Relaxed surfaces of LiTl3Cl6 (Fm-3m)

Miller indices refer to the conventional cell with roughly a = 10.1 Å. A slab's termination, or an adsorbate's site, needn't be the most stable one. Unless it was free, the lattice is the bulk crystal's, which may come from another functional.

A (210) slab (30 Cl, 5 Li and 15 Tl atoms), relaxed in r2SCAN+rVV10 with the first 14 atoms held:
50
Lattice="10.0921 0 0 -5.046 11.2833 0 0 0 25.7221" pbc="T T F"
Tl -2.523 5.642 11.733
Tl 2.523 5.642 11.733
Cl 0 11.244 11.713
Cl 0 0.039 11.752
Cl 0 7.918 12.822
Li 0 2.257 12.861
Cl 2.48 2.257 12.861
Tl 5.046 2.257 12.861
Cl 7.612 2.257 12.861
Cl 5.046 7.879 12.9
Cl 0 4.475 13.97
Cl 5.046 4.552 14.009
Tl -2.523 10.155 13.989
Tl 2.523 10.155 13.989
Cl -0.475 2.449 7.076
Tl -2.242 8.349 7.569
Cl 2.671 3.946 8.154
Tl 0.053 4.451 8.304
Cl -0.295 10.524 8.309
Cl 7.507 5.15 8.404
Cl 5.245 10.225 8.397
Li 5.05 4.663 8.571
Cl 0.505 6.857 8.573
Cl 4.545 6.724 9.473
Tl 2.587 1.055 9.626
Tl 7.571 0.852 9.673
Li 0.03 9.232 10.214
Cl 5.204 3.252 10.467
Cl -2.416 8.658 10.565
Tl 5.014 8.985 10.579
Cl -0.066 3.662 10.72
Cl 2.408 9.18 10.753
Cl 0.066 0.851 15.002
Cl 2.638 6.617 14.969
Tl 0.032 6.812 15.143
Cl -2.63 7.139 15.157
Cl 4.888 1.261 15.255
Li 5.016 6.564 15.508
Tl 2.521 3.662 16.049
Tl 7.505 3.458 16.096
Cl 0.501 9.072 16.249
Cl 4.541 8.94 17.149
Li -0.004 11.134 17.151
Cl -0.199 5.572 17.326
Cl -2.461 10.647 17.318
Tl 10.039 0.062 17.418
Cl 5.342 5.272 17.413
Cl 7.421 0.567 17.568
Tl -2.804 7.448 18.153
Cl 0.475 2.065 18.646

A (210) slab (30 Cl, 5 Li and 15 Tl atoms), relaxed in r2SCAN+rVV10 with the first 20 atoms held:
50
Lattice="10.0921 0 0 -5.046 11.2833 0 0 0 26.8698" pbc="T T F"
Cl 5.046 1.148 11.713
Cl 0 1.109 11.791
Cl -2.48 6.77 11.752
Li 0 6.77 11.752
Cl 2.48 6.77 11.752
Tl 5.046 6.77 11.752
Tl 2.523 3.385 12.88
Tl 7.569 3.385 12.88
Cl 0 8.988 12.861
Cl 5.046 9.065 12.9
Li 0 0 14.009
Cl 2.48 0 14.009
Tl 5.046 0 14.009
Cl 7.612 0 14.009
Cl 5.046 5.622 14.048
Cl 0 5.661 13.97
Cl 0 2.218 15.118
Tl -2.523 7.898 15.137
Tl 2.523 7.898 15.137
Cl 5.046 2.295 15.156
Cl 0 3.772 7.302
Cl 5.046 11.126 8.47
Tl -2.165 5.697 8.844
Tl 2.165 5.697 8.844
Tl 0 2.19 9.248
Cl 2.65 2.165 9.446
Cl 7.442 2.165 9.446
Cl 0 7.638 9.424
Cl 5.046 7.899 9.483
Li 5.046 2.326 9.69
Cl 5.046 4.449 10.634
Cl 0 4.345 10.782
Tl -2.82 10.285 10.777
Tl 2.82 10.285 10.777
Cl 2.617 4.497 16.209
Cl 7.475 4.497 16.209
Li 5.046 4.591 16.175
Cl 5.046 10.131 16.17
Tl 0 4.553 16.374
Cl 0 10.353 16.399
Tl 2.215 1.072 17.127
Tl 7.878 1.072 17.127
Cl 0 6.986 17.105
Cl 5.046 6.788 17.878
Li 0 8.929 18.345
Cl 0 3.224 18.476
Tl 5.046 9.129 18.574
Cl -2.407 9.231 18.559
Cl 2.407 9.231 18.559
Cl 5.046 11.234 19.765

A (111) slab (36 Cl, 6 Li and 18 Tl atoms), relaxed in r2SCAN+rVV10 with the first 38 atoms held:
60
Lattice="7.1362 0 0 0 12.3602 0 0 0 31.8799" pbc="T T F"
Tl 0 0 11.57
Cl 1.753 3.108 11.595
Cl 5.383 3.108 11.595
Cl 0 6.145 11.595
Tl 3.568 6.18 11.57
Cl 1.815 9.288 11.595
Cl 5.321 9.288 11.595
Cl 3.568 12.325 11.595
Li 0 4.12 13.027
Li 3.568 10.3 13.027
Cl 0 2.095 14.458
Tl 3.568 2.06 14.483
Cl 1.753 5.132 14.458
Cl 5.383 5.132 14.458
Tl 0 8.24 14.483
Cl 3.568 8.276 14.458
Cl 1.815 11.312 14.458
Cl 5.321 11.312 14.458
Tl 0 0 15.94
Tl 3.568 6.18 15.94
Cl 1.815 1.048 17.422
Cl 5.321 1.048 17.422
Tl 0 4.12 17.397
Cl 3.568 4.085 17.422
Cl 1.753 7.228 17.422
Cl 5.383 7.228 17.422
Cl 0 10.265 17.422
Tl 3.568 10.3 17.397
Li 3.568 2.06 18.853
Li 0 8.24 18.853
Tl 0 0 20.31
Cl 3.568 0.035 20.285
Cl 1.815 3.072 20.285
Cl 5.321 3.072 20.285
Cl 0 6.216 20.285
Tl 3.568 6.18 20.31
Cl 1.753 9.252 20.285
Cl 5.383 9.252 20.285
Li 0 12.27 7.73
Cl 0 10.096 8.21
Cl 1.807 0.819 8.617
Cl 5.329 0.819 8.617
Cl 3.568 4.096 8.631
Cl 1.891 7.089 8.759
Cl 5.245 7.089 8.759
Tl 0 4.336 9.108
Tl 3.568 10.061 9.094
Tl 3.568 2.075 10.048
Tl 0 8.202 9.979
Tl 3.568 10.285 21.832
Tl 0 4.158 21.9
Tl 3.568 2.3 22.786
Tl 0 8.024 22.772
Cl 1.891 5.271 23.121
Cl 5.245 5.271 23.121
Cl 3.568 8.264 23.249
Cl 1.807 11.541 23.263
Cl 5.329 11.541 23.263
Cl 0 2.264 23.67
Li 0 0.09 24.15

A (110) slab (18 Cl, 3 Li and 9 Tl atoms), relaxed in r2SCAN+rVV10 with the first 14 atoms held:
30
Lattice="7.1362 0 0 0 10.0921 0 0 0 25.1656" pbc="T T F"
Cl 1.753 0 10.829
Cl 5.383 0 10.829
Cl 1.815 5.046 10.768
Cl 5.321 5.046 10.768
Li 0 0 12.583
Cl 0 2.48 12.583
Tl 3.568 2.523 12.583
Tl 0 5.046 12.583
Cl 0 7.612 12.583
Tl 3.568 7.569 12.583
Cl 1.753 0 14.336
Cl 5.383 0 14.336
Cl 1.815 5.046 14.398
Cl 5.321 5.046 14.398
Cl 1.609 0 7.29
Cl 5.527 0 7.29
Tl 3.568 0 8.802
Cl 3.568 2.635 9.034
Cl 3.568 7.457 9.034
Tl 0 2.106 9.221
Li 3.568 5.046 9.237
Tl 0 7.986 9.221
Tl 0 2.106 15.945
Li 3.568 5.046 15.928
Tl 0 7.986 15.945
Cl 3.568 2.635 16.132
Cl 3.568 7.457 16.132
Tl 3.568 0 16.363
Cl 1.609 0 17.875
Cl 5.527 0 17.875

A (100) slab (18 Cl, 3 Li and 9 Tl atoms), relaxed in r2SCAN+rVV10 with the first 14 atoms held:
30
Lattice="7.1362 0 0 0 7.1362 0 0 0 29.6248" pbc="T T F"
Cl 3.568 3.568 12.246
Cl 0 0 12.333
Tl 3.568 0 12.289
Tl 0 3.568 12.289
Li 0 0 14.812
Cl 1.753 1.753 14.812
Cl 5.383 1.753 14.812
Tl 3.568 3.568 14.812
Cl 1.753 5.383 14.812
Cl 5.383 5.383 14.812
Cl 0 0 17.292
Tl 3.568 0 17.335
Tl 0 3.568 17.335
Cl 3.568 3.568 17.379
Cl 0 0 7.223
Tl 3.568 0 7.916
Tl 0 0 9.701
Cl 1.875 1.807 9.821
Cl 5.261 1.807 9.821
Cl 1.875 5.33 9.821
Cl 5.261 5.33 9.821
Li 3.568 3.568 9.926
Li 3.568 3.568 19.699
Cl 1.875 1.807 19.804
Cl 5.261 1.807 19.804
Cl 1.875 5.33 19.804
Cl 5.261 5.33 19.804
Tl 0 0 19.924
Tl 3.568 0 21.708
Cl 0 0 22.402

A (211) slab (30 Cl, 5 Li and 15 Tl atoms), relaxed in r2SCAN+rVV10 with the first 14 atoms held:
50
Lattice="7.1362 0 0 0 17.4799 0 0 0 24.7356" pbc="T T F"
Cl 1.753 1.432 11.32
Cl 5.383 1.432 11.32
Cl 1.815 10.222 11.355
Cl 5.321 10.222 11.355
Cl 0 16.048 12.332
Tl 3.568 2.913 12.368
Cl 0 7.258 12.403
Tl 3.568 7.283 12.368
Li 3.568 11.653 12.368
Tl 3.568 16.023 12.368
Cl 1.753 4.395 13.416
Cl 5.383 4.395 13.416
Cl 1.815 13.085 13.38
Cl 5.321 13.085 13.38
Cl 1.749 13.11 7.251
Cl 5.387 13.11 7.251
Tl 3.568 14.452 8.234
Cl 0 2.128 8.257
Cl 0 10.246 8.326
Tl 3.568 1.348 8.585
Li 3.568 6.003 8.713
Tl 3.568 10.427 8.688
Cl 1.764 7.188 9.111
Cl 5.373 7.188 9.111
Cl 1.863 16.216 9.07
Cl 5.273 16.216 9.07
Li 0 0.266 9.548
Cl 3.568 4.193 10.046
Tl 0 12.964 10.028
Tl 0 8.695 10.308
Tl 0 4.221 10.353
Cl 3.568 13.235 10.487
Cl 3.568 10.071 14.249
Tl 0 1.606 14.383
Tl 0 14.612 14.428
Cl 3.568 1.634 14.69
Tl 0 10.343 14.707
Li 0 5.561 15.187
Cl 1.764 16.118 15.624
Cl 5.373 16.118 15.624
Cl 1.863 7.091 15.666
Cl 5.273 7.091 15.666
Tl 3.568 12.879 16.048
Li 3.568 17.304 16.023
Tl 3.568 4.479 16.15
Cl 0 13.06 16.409
Cl 0 3.698 16.478
Tl 3.568 8.855 16.502
Cl 1.749 10.197 17.484
Cl 5.387 10.197 17.484

A (111) slab (48 Cl, 8 Li and 24 Tl atoms), relaxed in r2SCAN+rVV10 with the first 22 atoms held:
80
Lattice="7.1362 0 0 0 12.3602 0 0 0 37.7066" pbc="T T F"
Tl 0 0 15.94
Tl 3.568 6.18 15.94
Cl 1.815 1.048 17.422
Cl 5.321 1.048 17.422
Tl 0 4.12 17.397
Cl 3.568 4.085 17.422
Cl 1.753 7.228 17.422
Cl 5.383 7.228 17.422
Cl 0 10.265 17.422
Tl 3.568 10.3 17.397
Li 3.568 2.06 18.853
Li 0 8.24 18.853
Tl 0 0 20.31
Cl 3.568 0.035 20.285
Cl 1.815 3.072 20.285
Cl 5.321 3.072 20.285
Cl 0 6.216 20.285
Tl 3.568 6.18 20.31
Cl 1.753 9.252 20.285
Cl 5.383 9.252 20.285
Tl 0 4.12 21.767
Tl 3.568 10.3 21.767
Cl 0 9.596 7.83
Li 0 11.831 7.974
Cl 3.568 3.584 8.199
Tl 3.568 9.793 8.727
Cl 1.814 0.348 8.921
Cl 5.323 0.348 8.921
Tl 0 4.144 8.855
Cl 1.866 6.721 8.97
Cl 5.27 6.721 8.97
Tl 3.568 1.983 10.045
Tl 0 8.106 9.991
Cl 1.776 9.64 11.223
Cl 5.36 9.64 11.223
Cl 1.723 3.376 11.352
Cl 5.413 3.376 11.352
Tl 3.568 6.084 11.649
Tl 0 0.049 11.747
Cl 3.568 0.397 12.016
Cl 0 6.557 12.079
Li 0 4.242 12.916
Li 3.568 10.334 12.86
Cl 3.568 8.171 14.304
Cl 0 2.012 14.36
Cl 1.813 11.163 14.531
Cl 5.323 11.163 14.531
Cl 1.75 4.96 14.584
Cl 5.386 4.96 14.584
Tl 3.568 2.183 14.703
Tl 0 8.334 14.69
Tl 3.568 1.966 23.017
Tl 0 8.117 23.004
Cl 1.818 5.34 23.122
Cl 5.318 5.34 23.122
Cl 1.755 11.497 23.175
Cl 5.381 11.497 23.175
Cl 3.568 8.289 23.346
Cl 0 2.129 23.402
Li 3.568 6.058 24.791
Li 0 12.327 24.846
Cl 3.568 3.743 25.628
Cl 0 9.903 25.691
Tl 3.568 10.251 25.96
Tl 0 4.216 26.058
Cl 1.845 6.924 26.354
Cl 5.291 6.924 26.354
Cl 1.792 0.66 26.483
Cl 5.344 0.66 26.483
Tl 3.568 2.194 27.716
Tl 0 8.317 27.662
Cl 1.702 3.58 28.736
Cl 5.435 3.58 28.736
Cl 1.755 9.952 28.785
Cl 5.382 9.952 28.785
Tl 3.568 6.157 28.851
Tl 0 0.507 28.98
Cl 0 6.716 29.508
Li 3.568 10.829 29.732
Cl 3.568 0.704 29.876

A (110) slab (30 Cl, 5 Li and 15 Tl atoms), relaxed in r2SCAN+rVV10 with the first 14 atoms held:
50
Lattice="7.1362 0 0 0 10.0921 0 0 0 32.3017" pbc="T T F"
Cl 1.753 0 14.336
Cl 5.383 0 14.336
Cl 1.815 5.046 14.398
Cl 5.321 5.046 14.398
Tl 3.568 0 16.151
Tl 0 2.523 16.151
Cl 3.568 2.566 16.151
Li 3.568 5.046 16.151
Cl 3.568 7.526 16.151
Tl 0 7.569 16.151
Cl 1.815 5.046 17.904
Cl 5.321 5.046 17.904
Cl 1.753 0 17.966
Cl 5.383 0 17.966
Cl 1.596 0 7.279
Cl 5.54 0 7.279
Tl 3.568 0 8.757
Cl 3.568 2.649 9.016
Cl 3.568 7.443 9.016
Tl 0 2.124 9.252
Li 3.568 5.046 9.277
Tl 0 7.968 9.252
Cl 1.758 5.046 10.747
Cl 5.378 5.046 10.747
Cl 1.825 0 10.823
Cl 5.311 0 10.823
Tl 3.568 2.467 12.508
Tl 3.568 7.625 12.508
Li 0 0 12.587
Cl 0 2.462 12.597
Tl 0 5.046 12.607
Cl 0 7.63 12.597
Li 0 0 19.715
Cl 0 2.462 19.705
Tl 0 5.046 19.695
Cl 0 7.63 19.705
Tl 3.568 2.467 19.793
Tl 3.568 7.625 19.793
Cl 1.825 0 21.479
Cl 5.311 0 21.479
Cl 1.758 5.046 21.554
Cl 5.378 5.046 21.554
Li 3.568 5.046 23.024
Tl 0 2.124 23.05
Tl 0 7.968 23.05
Cl 3.568 2.649 23.286
Cl 3.568 7.443 23.286
Tl 3.568 0 23.544
Cl 1.596 0 25.023
Cl 5.54 0 25.023
